Relaxed structures: I41/amd Sn(100) on Cmcm YGe(001)

5 cells of Sn(100) on 4 of YGe(001), with [010] along [1-10]; the film is strained by +1.1% and −2.8% in the plane and +0.9% along its normal. The learned potential PET-MAD placed the film on the substrate, for up to three pairs of terminations. DFT then relaxed up to 6 Å on each side of the interface, with the rest of the substrate held and the rest of the film rigid, and the same atoms of each slab alone.

The interface (Ge24Sn40Y24), relaxed in r2SCAN+rVV10:
88
Lattice="-2.1382 5.3425 0 -14.9672 -5.3425 0 0 0 35.84" pbc="T T F"
Ge -14.963 -0.622 7.12
Ge -10.687 -0.622 7.12
Ge -6.41 -0.622 7.12
Ge -2.134 -0.622 7.12
Y -14.966 -3.861 7.175
Y -12.827 1.481 7.175
Y -8.551 1.481 7.175
Y -4.275 1.481 7.175
Ge -12.828 -4.382 9.135
Y -12.827 -1.413 9.121
Y -8.55 -1.413 9.121
Y -4.274 -1.413 9.121
Ge -10.69 0.96 9.135
Ge -6.413 0.96 9.135
Ge -2.137 0.96 9.135
Y -2.136 3.929 9.121
Y -14.965 -3.823 11.146
Y -12.827 1.52 11.146
Y -8.55 1.52 11.146
Y -4.274 1.52 11.146
Ge -14.967 -0.856 11.156
Ge -10.69 -0.856 11.156
Ge -6.414 -0.856 11.156
Ge -4.276 4.486 11.156
Ge -12.828 -4.37 13.123
Y -12.818 -1.428 13.121
Y -8.555 -1.422 13.125
Y -4.267 -1.426 13.121
Ge -10.68 0.988 13.117
Ge -6.414 0.976 13.121
Ge -2.128 0.986 13.116
Y -2.14 3.918 13.12
Y -10.683 -3.794 15.091
Ge -14.968 -0.846 15.095
Ge -6.417 -0.838 15.099
Y -4.269 1.551 15.091
Y -14.969 -3.794 15.156
Ge -10.67 -0.866 15.18
Y -8.55 1.554 15.152
Ge -4.259 4.483 15.168
Ge -12.731 -4.453 17.042
Ge -6.317 0.906 17.045
Ge -2.265 0.84 17.067
Ge -10.809 0.855 17.063
Y -12.866 -1.411 17.225
Y -8.45 -1.381 17.181
Y -4.317 -1.393 17.243
Y -2.047 3.954 17.167
Sn -15.043 -3.736 18.672
Sn -8.611 1.606 18.679
Sn -14.874 -0.584 19.684
Sn -6.275 -0.593 19.716
Sn -11.708 0.274 19.778
Sn -3.053 0.272 19.861
Sn -5.8 2.35 19.939
Sn -12.254 -2.973 19.962
Sn -9.438 -2.007 20.001
Sn -2.99 3.347 20.015
Sn -6.618 -0.983 22.747
Sn -12.699 -3.06 22.809
Sn -9.595 -2.071 22.839
Sn -14.694 -0.77 22.761
Sn -3.689 0.139 22.82
Sn -11.653 0.218 22.796
Sn -0.614 1.177 22.783
Sn -8.732 1.306 22.786
Sn -5.749 2.441 22.818
Sn -2.646 3.466 22.836
Sn -15.077 -4.018 25.771
Sn -12.084 -2.949 25.771
Sn -9.09 -1.881 25.771
Sn -15.201 -0.97 25.766
Sn -6.097 -0.812 25.771
Sn -12.208 0.098 25.766
Sn -3.103 0.256 25.771
Sn -9.214 1.167 25.766
Sn -6.221 2.235 25.766
Sn -3.228 3.304 25.766
Sn -12.557 -3.07 28.722
Sn -9.564 -2.001 28.722
Sn -6.571 -0.933 28.722
Sn -14.722 -0.833 28.716
Sn -3.577 0.136 28.722
Sn -11.729 0.235 28.716
Sn -0.584 1.204 28.722
Sn -8.735 1.304 28.716
Sn -5.742 2.372 28.716
Sn -2.748 3.44 28.716

The strained slab of I41/amd Sn(100) alone (Sn40), relaxed in r2SCAN+rVV10:
40
Lattice="-2.1382 5.3425 0 -14.9672 -5.3425 0 0 0 22.4" pbc="T T F"
Sn -15.246 -4.008 6.787
Sn -12.252 -2.939 6.789
Sn -9.259 -1.871 6.788
Sn -14.976 -0.846 6.782
Sn -6.266 -0.802 6.788
Sn -11.983 0.222 6.78
Sn -3.273 0.266 6.788
Sn -8.99 1.291 6.782
Sn -5.997 2.359 6.781
Sn -3.003 3.428 6.781
Sn -15.463 -4.064 9.707
Sn -12.469 -2.995 9.709
Sn -9.476 -1.927 9.708
Sn -6.482 -0.858 9.708
Sn -14.764 -0.795 9.703
Sn -3.489 0.21 9.708
Sn -11.771 0.274 9.702
Sn -8.777 1.343 9.703
Sn -5.784 2.411 9.702
Sn -2.791 3.48 9.702
Sn -15.051 -3.958 12.681
Sn -12.058 -2.889 12.681
Sn -9.065 -1.821 12.681
Sn -15.176 -0.91 12.676
Sn -6.071 -0.752 12.681
Sn -12.182 0.158 12.676
Sn -3.078 0.317 12.681
Sn -9.189 1.227 12.676
Sn -6.195 2.295 12.676
Sn -3.202 3.364 12.676
Sn -12.532 -3.009 15.632
Sn -9.538 -1.941 15.632
Sn -6.545 -0.872 15.632
Sn -14.696 -0.773 15.626
Sn -3.551 0.196 15.632
Sn -11.703 0.295 15.626
Sn -0.558 1.265 15.632
Sn -8.709 1.364 15.626
Sn -5.716 2.432 15.626
Sn -2.723 3.501 15.626
